Relaxed structures from a DFT study of Ir on Si's site in SiC (P63mc)

They can include metastable forms and reference structures, such as a clean host or a free molecule. Learned potentials proposed many of the starting structures, and made any amorphous part.

A periodic cell (C48IrSi47, charge +3, atomic moments summing to 1.4 μB), relaxed in r2SCAN:
96
Lattice="0 0 10.0772 9.2335 5.3309 0 0 10.6619 0" pbc="T T T"
C 1.587 2.694 1.863
C 4.617 2.669 1.881
C 3.082 5.331 1.881
C 6.151 5.328 1.889
C 1.536 7.992 1.881
C 4.608 8 1.883
C 7.635 8.025 1.859
C 3.082 10.656 1.882
C 6.149 10.663 1.88
C 9.231 10.668 1.883
C 7.693 13.317 1.883
C 9.227 15.929 1.859
Ir -0.001 1.778 2.505
Si 4.612 4.439 2.528
Si 1.539 4.498 2.538
Si 0 7.112 2.526
Si 3.08 7.108 2.527
Si 6.106 7.086 2.542
Si 1.586 9.742 2.536
Si 4.62 9.771 2.525
Si 7.69 9.83 2.536
Si 3.127 12.41 2.537
Si 6.157 12.439 2.528
Si 7.651 15.072 2.542
C 1.539 4.447 4.416
C 4.612 4.44 4.414
C 3.074 7.106 4.413
C 6.145 7.105 4.421
C 1.542 9.768 4.415
C 4.614 9.771 4.414
C 7.691 9.779 4.416
C 3.082 12.435 4.415
C 6.152 12.437 4.413
C 9.23 12.438 4.415
C 7.687 15.096 4.421
C 9.232 7.106 4.465
Si 4.623 2.668 5.047
Si 3.083 5.336 5.048
Si 1.534 7.985 5.045
Si 4.601 8.001 5.048
Si 3.08 10.657 5.047
Si 6.143 10.664 5.045
Si 9.231 10.666 5.048
Si 7.69 13.312 5.048
Si 1.585 2.692 5.056
Si 6.146 5.325 5.054
Si 7.645 8.023 5.057
Si 9.232 15.937 5.057
C 0.001 0 6.93
C 1.54 2.665 6.928
C 0.001 5.336 6.927
C 3.078 5.333 6.93
C 6.152 5.328 6.931
C 1.542 7.996 6.927
C 4.616 7.996 6.928
C 7.696 7.996 6.93
C 3.083 10.659 6.926
C 6.157 10.664 6.927
C 4.62 13.325 6.929
C 7.694 13.326 6.929
Si 0 3.562 7.545
Si 7.686 6.214 7.549
Si 1.546 11.545 7.544
Si 3.088 3.559 7.551
Si 1.538 6.219 7.56
Si 4.616 6.22 7.563
Si 3.075 8.885 7.561
Si 6.145 8.889 7.553
Si 4.617 11.549 7.56
Si 7.693 11.547 7.561
Si 6.157 14.214 7.563
Si 9.232 14.204 7.552
C 0.004 3.562 9.441
C 7.692 6.218 9.444
C 1.548 11.549 9.44
C 3.091 3.561 9.451
C 1.541 6.22 9.451
C 4.62 6.222 9.455
C 0.002 8.875 9.451
C 3.079 8.886 9.451
C 6.149 8.891 9.451
C 7.697 11.55 9.451
C 4.619 11.551 9.451
C 6.16 14.217 9.455
Si 1.548 2.669 10.007
Si 7.695 8.001 10.012
Si 0.005 10.659 10.012
Si 0.004 5.34 10.07
Si 3.082 5.341 10.07
Si 6.152 5.329 10.074
Si 1.548 7.994 10.068
Si 4.613 7.997 10.071
Si 3.088 10.66 10.069
Si 6.159 10.67 10.069
Si 4.628 13.324 10.07
Si 7.694 13.323 10.072

A periodic cell (C48IrSi47, charge -3, atomic moments summing to 1.2 μB), relaxed in r2SCAN:
96
Lattice="0 0 10.0772 9.2335 5.3309 0 0 10.6619 0" pbc="T T T"
Si 1.517 2.653 0.034
Si 4.614 2.673 0.007
Si 0 5.319 0.005
Si 3.083 5.325 0.007
Si 6.166 5.337 0.005
Si 9.229 5.352 0.02
Si 1.531 7.995 0.005
Si 4.62 8.006 0.005
Si 7.71 7.983 0.018
Si 3.067 10.668 0.005
Si 6.149 10.656 0.005
Si 7.704 13.326 0.005
C 1.697 2.756 1.835
C 7.519 8.084 1.805
C 9.222 15.798 1.807
C 6.152 5.329 1.888
C 3.092 5.351 1.889
C 1.545 7.968 1.89
C 4.585 8.004 1.889
C 3.074 10.662 1.889
C 6.134 10.681 1.89
C 9.232 10.657 1.889
C 4.643 13.328 1.889
C 7.686 13.298 1.889
Si 3.07 1.792 2.515
Si 1.548 4.427 2.515
Si 4.614 4.441 2.508
Si 3.074 7.108 2.507
Si 6.155 7.12 2.507
Ir 9.212 7.098 2.505
Si 1.518 9.772 2.51
Si 4.608 9.774 2.509
Si 7.682 9.756 2.51
Si 6.155 12.436 2.507
Si 9.23 12.431 2.508
Si 7.704 15.099 2.507
C 3.083 1.78 4.416
C 1.544 4.444 4.416
C 4.617 4.442 4.41
C 0.002 7.103 4.41
C 3.081 7.108 4.408
C 6.156 7.111 4.412
C 1.536 9.768 4.412
C 4.613 9.777 4.411
C 7.691 9.773 4.412
C 6.158 12.439 4.408
C 7.697 15.101 4.412
C 0.015 1.784 4.634
Si 0.002 5.319 5.028
Si 3.077 5.33 5.031
Si 6.166 5.336 5.026
Si 1.542 7.997 5.028
Si 4.622 7.997 5.028
Si 3.068 10.668 5.028
Si 6.159 10.661 5.028
Si 4.616 13.326 5.03
Si 7.697 13.329 5.028
Si 0.006 0.023 5.051
Si 1.53 2.659 5.061
Si 7.718 7.989 5.052
C -0.001 5.331 6.92
C 3.085 5.336 6.92
C 6.155 5.329 6.917
C 1.542 7.988 6.917
C 4.612 7.999 6.918
C 3.076 10.661 6.919
C 6.149 10.669 6.918
C 4.624 13.33 6.92
C 7.694 13.32 6.918
C 1.566 2.681 6.958
C 7.674 8.01 6.952
C 0.001 10.635 6.951
Si 1.538 0.892 7.567
Si 0.004 3.552 7.567
Si 3.092 3.562 7.573
Si 1.542 6.214 7.557
Si 4.623 6.224 7.558
Si 7.697 6.22 7.561
Si 0.003 8.869 7.566
Si 3.075 8.886 7.558
Si 6.144 8.895 7.566
Si 7.694 11.545 7.558
Si 4.612 11.554 7.557
Si 6.161 14.216 7.558
C 0.001 3.564 9.444
C 3.097 3.565 9.44
C 7.686 6.215 9.434
C 0.003 8.864 9.43
C 6.139 8.899 9.43
C 1.547 11.546 9.444
C 1.544 6.214 9.45
C 4.623 6.227 9.452
C 3.072 8.886 9.451
C 7.692 11.545 9.451
C 4.613 11.558 9.45
C 6.165 14.217 9.452

A periodic cell (C48IrSi47, charge -2, atomic moments summing to 1.8 μB), relaxed in r2SCAN:
96
Lattice="0 0 10.0772 9.2335 5.3309 0 0 10.6619 0" pbc="T T T"
Si 1.55 2.672 0.003
Si 4.62 2.672 0.005
Si 0 5.32 0.007
Si 3.086 5.33 0.005
Si 6.164 5.336 0.007
Si 1.534 7.99 0.005
Si 4.612 8.004 0.007
Si 7.684 8.002 0.003
Si 0 10.65 0.004
Si 3.069 10.667 0.007
Si 6.147 10.661 0.006
Si 7.699 13.319 0.007
C 1.697 2.757 1.823
C 7.534 8.086 1.821
C 9.232 15.81 1.823
C -0.001 5.33 1.889
C 6.156 5.331 1.889
C 3.095 5.351 1.889
C 1.546 7.967 1.889
C 4.588 8.003 1.89
C 3.076 10.662 1.889
C 6.134 10.682 1.889
C 4.643 13.331 1.889
C 7.686 13.3 1.89
Ir 0.001 1.779 2.509
Si 3.081 1.787 2.511
Si 1.549 4.439 2.512
Si 4.618 4.443 2.51
Si 3.076 7.108 2.513
Si 6.151 7.118 2.511
Si 1.531 9.763 2.512
Si 4.609 9.775 2.511
Si 7.681 9.771 2.511
Si 6.154 12.437 2.513
Si 9.231 12.431 2.511
Si 7.701 15.095 2.512
C 3.082 1.781 4.413
C 1.544 4.443 4.413
C 4.62 4.444 4.41
C -0.001 7.103 4.412
C 3.077 7.109 4.41
C 6.152 7.112 4.412
C 1.535 9.769 4.413
C 4.612 9.775 4.411
C 7.689 9.772 4.413
C 6.157 12.437 4.41
C 7.696 15.098 4.413
C 9.232 7.106 4.605
Si 4.618 2.666 5.03
Si -0.001 5.32 5.03
Si 3.079 5.331 5.03
Si 6.165 5.336 5.03
Si 1.538 7.997 5.03
Si 4.617 7.996 5.031
Si 3.069 10.666 5.03
Si 6.156 10.66 5.03
Si 7.695 13.327 5.032
Si -0.001 0.008 5.057
Si 1.532 2.661 5.053
Si 7.702 7.991 5.056
C 0.001 5.327 6.922
C 3.083 5.335 6.919
C 6.157 5.331 6.922
C 1.539 7.989 6.919
C 4.609 7.999 6.921
C 3.076 10.664 6.922
C 6.149 10.665 6.919
C 4.624 13.329 6.919
C 7.694 13.318 6.921
C 1.558 2.676 6.95
C 7.676 8.007 6.953
C 0 10.64 6.954
Si 1.537 0.89 7.566
Si 0.001 3.55 7.565
Si 3.093 3.562 7.56
Si 1.542 6.215 7.557
Si 4.62 6.224 7.556
Si 7.697 6.22 7.565
Si 0.001 8.869 7.563
Si 3.072 8.886 7.556
Si 6.143 8.892 7.562
Si 7.693 11.544 7.556
Si 4.615 11.554 7.557
Si 6.162 14.216 7.557
C 3.104 3.569 9.432
C 7.695 6.219 9.45
C 0 8.857 9.435
C 6.131 8.899 9.434
C 0.001 3.555 9.45
C 1.543 6.212 9.451
C 4.623 6.227 9.451
C 3.07 8.887 9.45
C 7.693 11.541 9.45
C 1.541 11.55 9.451
C 4.612 11.557 9.451
C 6.166 14.217 9.451

A periodic cell (C48IrSi47, atomic moments summing to 0.6 μB), relaxed in r2SCAN:
96
Lattice="0 0 10.0772 9.2335 5.3309 0 0 10.6619 0" pbc="T T T"
Si 3.08 5.332 0
Si 9.232 10.652 -0.001
Si 4.622 13.322 0
C 7.569 8.021 1.814
C 9.194 15.866 1.812
C 1.641 2.721 1.885
C 0 5.318 1.889
C 3.084 5.341 1.885
C 6.142 5.319 1.881
C 1.532 7.978 1.878
C 4.59 8.001 1.879
C 3.069 10.662 1.887
C 6.138 10.661 1.878
C 4.631 13.322 1.884
C 7.688 13.297 1.879
Si 4.609 4.434 2.516
Si 1.554 4.466 2.539
Si 3.071 7.108 2.515
Si 6.113 7.091 2.51
Ir 9.215 7.093 2.507
Si 1.542 9.749 2.514
Si 4.606 9.768 2.514
Si 7.679 9.783 2.514
Si 3.109 12.434 2.539
Si 6.155 12.427 2.515
Si 9.226 12.427 2.514
Si 7.662 15.07 2.51
C 1.551 4.449 4.425
C 4.619 4.44 4.41
C 0.003 7.102 4.408
C 3.083 7.107 4.408
C 6.16 7.107 4.404
C 1.54 9.769 4.405
C 4.616 9.772 4.408
C 7.695 9.772 4.406
C 3.092 12.439 4.425
C 6.16 12.437 4.408
C 7.698 15.103 4.404
C 0.042 1.799 4.549
Si 0.004 5.327 5.038
Si 3.087 5.335 5.041
Si 6.159 5.33 5.03
Si 1.543 7.991 5.03
Si 4.62 7.996 5.03
Si 7.695 8.006 5.049
Si 0.01 10.652 5.048
Si 3.08 10.66 5.038
Si 6.156 10.662 5.029
Si 4.628 13.328 5.04
Si 7.699 13.324 5.03
Si 1.574 2.682 5.076
C 0.002 5.326 6.923
C 3.085 5.332 6.926
C 6.156 5.327 6.916
C 1.542 7.988 6.915
C 4.615 7.996 6.916
C 7.691 7.999 6.935
C 0.003 10.652 6.934
C 3.079 10.659 6.923
C 6.155 10.663 6.915
C 4.625 13.327 6.926
C 7.696 13.32 6.916
C 1.56 2.673 6.956
Si 7.691 6.214 7.544
Si 0.003 8.869 7.545
Si 6.147 8.89 7.545
Si 0.007 3.552 7.559
Si 3.095 3.559 7.566
Si 1.543 6.214 7.554
Si 4.622 6.221 7.552
Si 3.076 8.882 7.55
Si 1.545 11.55 7.558
Si 4.618 11.55 7.553
Si 7.696 11.544 7.552
Si 6.164 14.213 7.552
C 1.539 6.209 9.449
C 4.618 6.22 9.447
C 7.684 6.21 9.431
C -0.001 8.859 9.427
C 3.069 8.883 9.445
C 6.136 8.892 9.428
C 4.611 11.549 9.448
C 7.693 11.538 9.447
C 6.16 14.211 9.447
C 3.094 3.559 9.455
C 9.23 8.877 9.453
C 1.533 11.545 9.452
Si 7.671 7.988 10.032
Si 9.217 15.972 10.032
Si 1.545 2.664 10.063
Si 6.151 5.324 10.07
Si 1.534 7.986 10.067
Si 4.608 7.997 10.069
Si 3.071 10.659 10.075
Si 6.148 10.659 10.067
Si 7.694 13.314 10.069

A periodic cell (C48IrSi47, charge +2, atomic moments summing to 0.7 μB), relaxed in r2SCAN:
96
Lattice="0 0 10.0772 9.2335 5.3309 0 0 10.6619 0" pbc="T T T"
C 1.591 2.697 1.838
C 4.616 2.67 1.875
C 0.001 5.336 1.879
C 3.083 5.329 1.876
C 6.151 5.328 1.882
C 1.543 7.985 1.875
C 4.607 8.001 1.878
C 7.627 8.046 1.855
C 0.009 10.581 1.857
C 3.083 10.66 1.877
C 6.147 10.672 1.875
C 7.694 13.316 1.878
Si 4.612 4.44 2.519
Si 1.542 4.487 2.531
Si 0.003 7.112 2.517
Si 3.08 7.106 2.518
Si 6.114 7.09 2.525
Ir 9.23 7.108 2.497
Si 1.582 9.743 2.527
Si 4.621 9.774 2.516
Si 7.688 9.825 2.528
Si 3.118 12.419 2.53
Si 6.155 12.441 2.518
Si 7.659 15.078 2.526
C 1.541 4.446 4.411
C 4.615 4.442 4.407
C 0.001 7.108 4.407
C 3.078 7.106 4.405
C 6.146 7.106 4.409
C 1.543 9.768 4.411
C 4.617 9.774 4.406
C 7.691 9.779 4.412
C 3.083 12.438 4.41
C 6.154 12.44 4.405
C 7.688 15.097 4.41
C 9.231 7.106 4.473
Si 1.571 2.683 5.047
Si 4.622 2.667 5.038
Si 0 5.334 5.04
Si 3.082 5.334 5.038
Si 6.148 5.327 5.041
Si 1.538 7.987 5.038
Si 4.604 8.001 5.037
Si 7.651 8.014 5.049
Si 3.081 10.661 5.039
Si 6.147 10.666 5.038
Si 7.692 13.314 5.037
Si 9.227 15.945 5.049
C 1.543 2.667 6.924
C 0.001 5.336 6.92
C 3.08 5.334 6.92
C 6.154 5.329 6.921
C 1.543 7.995 6.921
C 4.617 7.996 6.92
C 7.695 7.997 6.924
C 0.002 10.662 6.924
C 3.083 10.66 6.919
C 6.156 10.666 6.921
C 4.621 13.327 6.92
C 7.695 13.327 6.92
Si 0.002 3.561 7.541
Si 3.089 3.56 7.545
Si 7.687 6.214 7.544
Si 0 8.874 7.546
Si 6.146 8.89 7.545
Si 1.546 11.548 7.54
Si 1.541 6.217 7.553
Si 4.616 6.22 7.554
Si 3.077 8.886 7.553
Si 7.694 11.548 7.553
Si 4.616 11.553 7.553
Si 6.156 14.214 7.554
C 3.091 3.561 9.438
C 1.54 6.217 9.445
C 4.619 6.222 9.447
C 7.691 6.217 9.438
C 0.002 8.873 9.443
C 3.078 8.886 9.445
C 6.147 8.893 9.443
C 9.232 8.891 9.436
C 1.544 11.546 9.435
C 7.695 11.549 9.445
C 4.615 11.552 9.444
C 6.159 14.216 9.447
Si 1.547 2.67 10.009
Si 7.69 7.998 10.017
Si 0 10.657 10.017
Si 0.001 5.336 10.067
Si 3.08 5.336 10.065
Si 6.152 5.328 10.067
Si 1.546 7.992 10.065
Si 4.612 7.996 10.066
Si 3.083 10.66 10.065
Si 6.155 10.67 10.065
Si 4.622 13.326 10.064
Si 7.692 13.323 10.067

A periodic cell (C92IrSi91, charge -1, atomic moments summing to 1.2 μB), relaxed in r2SCAN:
184
Lattice="1.5389 7.9964 10.0772 10.7724 7.9964 0 -9.2335 10.6619 0" pbc="T T T"
Si 1.546 2.669 0
Si 0.001 5.321 0.005
Si 3.084 5.33 0
Si 6.159 5.333 0.004
Si -4.621 7.997 0.003
Si -1.542 7.991 0.007
Si 1.538 7.99 0.007
Si 4.618 7.998 0.002
Si 7.696 7.997 0.001
Si -6.162 10.667 0.006
Si -3.082 10.661 0.007
Si -0.004 10.657 0.007
Si 3.074 10.66 0.006
Si 6.153 10.663 0.003
Si -4.616 13.331 0.006
Si -1.539 13.326 0.007
Si 1.539 13.326 0.005
Si 4.616 13.326 0.006
Si 0.001 15.991 0.004
Si 3.074 15.994 0.001
C 1.692 2.749 1.839
C 9.102 10.701 1.824
C 1.509 18.529 1.826
C 0.005 5.324 1.893
C 3.098 5.355 1.888
C -4.623 7.996 1.89
C -1.542 7.991 1.894
C 1.539 7.993 1.894
C 4.616 8.004 1.89
C 7.682 7.99 1.886
C -6.158 10.668 1.894
C -3.08 10.657 1.895
C -0.005 10.657 1.895
C 3.066 10.659 1.893
C 6.127 10.662 1.891
C -4.583 13.329 1.893
C -1.533 13.319 1.896
C 1.54 13.323 1.894
C 4.615 13.324 1.893
C 7.682 13.335 1.886
C -3.075 15.994 1.891
C -0.014 15.972 1.892
C 3.077 15.981 1.89
Si -1.55 4.444 2.519
Si 1.567 4.453 2.526
Si -3.085 7.108 2.52
Si -0.001 7.099 2.52
Si 3.086 7.114 2.52
Si 6.154 7.109 2.519
Si -4.626 9.774 2.52
Si -1.544 9.768 2.522
Si 1.532 9.769 2.522
Si 4.607 9.776 2.521
Si 7.677 9.765 2.523
Ir 10.778 9.778 2.502
Si -3.067 12.436 2.522
Si 0.002 12.435 2.523
Si 3.076 12.436 2.523
Si 6.152 12.433 2.522
Si -6.129 12.453 2.529
Si -4.61 15.105 2.52
Si -1.542 15.095 2.521
Si 1.532 15.103 2.523
Si 4.614 15.1 2.52
Si -0.016 17.761 2.525
Si 3.075 17.762 2.524
C 1.544 4.442 4.421
C -0.001 7.104 4.414
C 3.079 7.108 4.415
C -4.621 9.773 4.415
C -1.541 9.771 4.416
C 1.537 9.771 4.415
C 4.613 9.773 4.416
C 7.69 9.772 4.418
C -6.151 12.442 4.425
C -3.075 12.437 4.418
C 0 12.437 4.418
C 3.077 12.438 4.417
C 6.154 12.437 4.417
C 9.231 12.431 4.414
C -4.615 15.103 4.416
C -1.541 15.103 4.417
C 1.537 15.104 4.419
C 4.614 15.104 4.415
C 7.691 15.102 4.414
C -3.08 17.77 4.416
C -0.003 17.767 4.421
C 3.071 17.772 4.419
C 1.546 20.439 4.59
Si -0.001 5.32 5.035
Si -1.541 7.991 5.037
Si 1.538 7.993 5.039
Si 4.616 7.996 5.04
Si -3.082 10.66 5.037
Si -0.001 10.66 5.041
Si 3.077 10.66 5.041
Si 6.159 10.658 5.039
Si -4.618 13.326 5.043
Si -1.539 13.329 5.039
Si 1.539 13.328 5.041
Si 4.617 13.328 5.037
Si 7.696 13.321 5.038
Si -6.155 15.989 5.04
Si -3.08 15.993 5.039
Si -0.002 15.997 5.042
Si 3.074 15.997 5.04
Si 6.153 15.993 5.039
Si -1.537 18.66 5.039
Si 4.609 18.663 5.039
Si 9.234 10.652 5.062
Si 1.531 18.664 5.064
Si 3.08 21.323 5.069
C 1.539 7.994 6.924
C -3.082 10.66 6.922
C -0.002 10.663 6.926
C 3.08 10.664 6.926
C 6.159 10.661 6.926
C -4.614 13.328 6.933
C -1.539 13.329 6.925
C 1.54 13.328 6.928
C 4.619 13.33 6.922
C 7.694 13.326 6.929
C 10.77 13.324 6.923
C -6.151 15.991 6.927
C -3.079 15.994 6.93
C -0.001 15.99 6.934
C 3.076 15.991 6.932
C 6.155 15.994 6.927
C 9.231 15.991 6.922
C -4.616 18.659 6.926
C -1.541 18.657 6.932
C 4.614 18.658 6.931
C 1.537 18.642 6.959
C -0.012 21.328 6.957
C 3.093 21.332 6.962
Si -0.004 8.882 7.555
Si 3.079 8.886 7.561
Si -1.547 11.553 7.553
Si 1.541 11.551 7.562
Si 4.624 11.553 7.553
Si 7.692 11.552 7.572
Si -3.078 14.216 7.56
Si 0 14.213 7.561
Si 3.08 14.214 7.559
Si 6.158 14.217 7.558
Si 9.235 14.214 7.558
Si -7.695 16.873 7.552
Si -4.619 16.884 7.561
Si -1.54 16.881 7.562
Si 1.538 16.876 7.573
Si 4.615 16.881 7.561
Si 7.695 16.881 7.558
Si -3.079 19.548 7.562
Si -0.002 19.546 7.569
Si 3.076 19.547 7.568
Si 6.154 19.546 7.561
Si 1.539 22.211 7.567
Si 4.622 22.214 7.574
C 3.081 8.885 9.447
C -1.555 11.557 9.431
C 1.54 11.552 9.447
C 4.632 11.559 9.43
C 10.764 16.877 9.437
C 3.078 24.862 9.432
C -3.081 14.218 9.454
C 0 14.212 9.456
C 3.079 14.213 9.454
C 6.16 14.22 9.451
C 9.235 14.216 9.452
C -4.619 16.884 9.456
C -1.54 16.879 9.457
C 1.537 16.872 9.466
C 4.613 16.879 9.457
C 7.693 16.882 9.452
C -3.079 19.548 9.457
C -0.003 19.543 9.464
C 3.075 19.543 9.463
C 6.149 19.546 9.456
C -1.538 22.216 9.463
C 1.538 22.209 9.461
C 4.621 22.212 9.465
Si 1.533 7.995 10.06
Si -0.005 10.658 10.06
Si -1.542 13.323 10.074

A periodic cell (C92IrSi91, charge +1), relaxed in r2SCAN:
184
Lattice="1.5389 7.9964 10.0772 10.7724 7.9964 0 -9.2335 10.6619 0" pbc="T T T"
Si 6.153 5.332 0.001
Si -4.615 7.997 0
Si -1.54 7.997 0.001
Si 1.538 7.997 0.001
Si 4.614 7.998 0
Si -3.078 10.661 0.001
Si -0.001 10.662 0
Si 3.076 10.662 -0.001
Si -1.539 13.327 0
Si 1.54 13.327 -0.001
Si 4.619 13.326 0
C 9.15 10.71 1.848
C 1.536 18.56 1.85
C 1.622 2.713 1.85
C 0 5.337 1.89
C 3.087 5.341 1.886
C -4.617 7.997 1.889
C -1.541 7.999 1.889
C 1.538 7.999 1.889
C 4.615 7.999 1.888
C 7.688 7.992 1.889
C -6.152 10.659 1.891
C -3.078 10.661 1.889
C -0.001 10.662 1.887
C 3.074 10.663 1.887
C 6.142 10.665 1.885
C -4.604 13.329 1.888
C -1.537 13.324 1.887
C 1.54 13.326 1.887
C 4.618 13.326 1.887
C 7.685 13.337 1.886
C -3.079 15.991 1.89
C -0.005 15.978 1.885
C 3.081 15.979 1.885
Si -1.549 4.485 2.532
Si 1.548 4.485 2.533
Si -3.079 7.117 2.523
Si -0.001 7.119 2.521
Si 3.078 7.118 2.521
Si 6.145 7.103 2.521
Si -4.609 9.769 2.523
Si -1.538 9.775 2.519
Si 1.537 9.776 2.517
Si 4.605 9.774 2.52
Si 7.652 9.759 2.531
Ir 10.771 9.771 2.502
Si -6.113 12.425 2.535
Si -3.068 12.434 2.522
Si 0.002 12.437 2.518
Si 3.077 12.438 2.517
Si 6.152 12.441 2.522
Si -4.614 15.105 2.523
Si -1.546 15.095 2.522
Si 1.538 15.097 2.521
Si 4.624 15.097 2.521
Si -0.034 17.738 2.533
Si 3.108 17.739 2.534
C 1.543 4.448 4.419
C -0.002 7.109 4.414
C 3.079 7.11 4.414
C -4.619 9.773 4.415
C -1.541 9.773 4.413
C 1.537 9.773 4.411
C 4.614 9.774 4.413
C 7.689 9.772 4.417
C -6.149 12.439 4.42
C -3.076 12.438 4.414
C 0 12.438 4.411
C 3.077 12.439 4.411
C 6.154 12.44 4.414
C 9.228 12.444 4.418
C -4.615 15.104 4.415
C -1.54 15.102 4.414
C 1.538 15.102 4.413
C 4.616 15.102 4.414
C 7.691 15.106 4.415
C -3.078 17.769 4.415
C -0.004 17.763 4.419
C 3.079 17.762 4.419
C 1.539 20.435 4.515
Si -0.002 5.336 5.043
Si -1.542 7.998 5.037
Si 1.538 7.998 5.034
Si 4.617 7.998 5.038
Si -3.078 10.661 5.038
Si -0.002 10.662 5.032
Si 3.075 10.663 5.033
Si 6.147 10.665 5.04
Si -4.607 13.33 5.043
Si -1.537 13.325 5.037
Si 1.538 13.325 5.036
Si 4.613 13.327 5.038
Si 7.686 13.334 5.043
Si -6.147 15.999 5.042
Si -3.076 15.992 5.041
Si -0.002 15.982 5.044
Si 3.077 15.982 5.044
Si 6.153 15.993 5.041
Si -1.544 18.655 5.046
Si 4.619 18.655 5.047
Si 9.205 10.677 5.06
Si 1.538 18.625 5.062
Si 3.106 21.339 5.061
C 1.538 7.995 6.923
C -3.081 10.661 6.925
C -0.002 10.661 6.922
C 3.078 10.662 6.922
C 6.155 10.662 6.926
C -4.613 13.328 6.929
C -1.539 13.328 6.925
C 1.538 13.326 6.924
C 4.616 13.329 6.925
C 7.692 13.33 6.93
C 10.77 13.326 6.927
C -6.151 15.993 6.927
C -3.077 15.994 6.928
C -0.001 15.99 6.929
C 3.077 15.989 6.929
C 6.154 15.994 6.928
C 9.231 15.992 6.925
C -4.616 18.659 6.925
C -1.54 18.659 6.93
C 1.538 18.653 6.94
C 4.615 18.658 6.929
C -0.005 21.326 6.94
C 3.082 21.326 6.939
Si -0.004 8.883 7.545
Si 3.08 8.884 7.546
Si -1.544 11.552 7.545
Si 1.537 11.552 7.545
Si 4.618 11.553 7.546
Si -7.693 16.877 7.547
Si 7.688 11.555 7.564
Si -3.076 14.218 7.559
Si 0 14.213 7.558
Si 3.076 14.213 7.558
Si 6.153 14.219 7.559
Si 9.231 14.217 7.558
Si -4.614 16.883 7.558
Si -1.538 16.88 7.561
Si 1.538 16.872 7.566
Si 4.615 16.88 7.56
Si 7.692 16.882 7.557
Si -3.079 19.548 7.558
Si -0.003 19.545 7.564
Si 3.079 19.545 7.563
Si 6.155 19.547 7.558
Si 1.539 22.213 7.562
Si 4.625 22.215 7.564
C 3.079 8.882 9.445
C -1.552 11.557 9.441
C 1.538 11.553 9.444
C 4.627 11.556 9.442
C 10.768 16.879 9.444
C 3.077 24.863 9.442
C -3.078 14.218 9.453
C -0.001 14.215 9.454
C 3.077 14.215 9.454
C 6.155 14.218 9.453
C 9.232 14.215 9.454
C -4.616 16.882 9.454
C -1.539 16.882 9.454
C 1.538 16.88 9.456
C 4.615 16.881 9.453
C 7.694 16.882 9.453
C -3.079 19.548 9.454
C -0.002 19.547 9.455
C 3.077 19.548 9.454
C 6.154 19.547 9.452
C -1.54 22.214 9.456
C 1.538 22.211 9.453
C 4.62 22.211 9.455
Si 1.537 7.984 10.026
Si -0.011 10.667 10.025
Si 3.086 10.667 10.025
Si -1.542 13.332 10.073
Si 1.538 13.331 10.074
Si 4.618 13.332 10.073
Si 9.228 15.99 10.074
Si -4.613 18.656 10.075
Si 7.688 18.657 10.072
Si -3.073 21.323 10.075
Si 1.534 23.984 10.073
Si 4.621 23.985 10.074
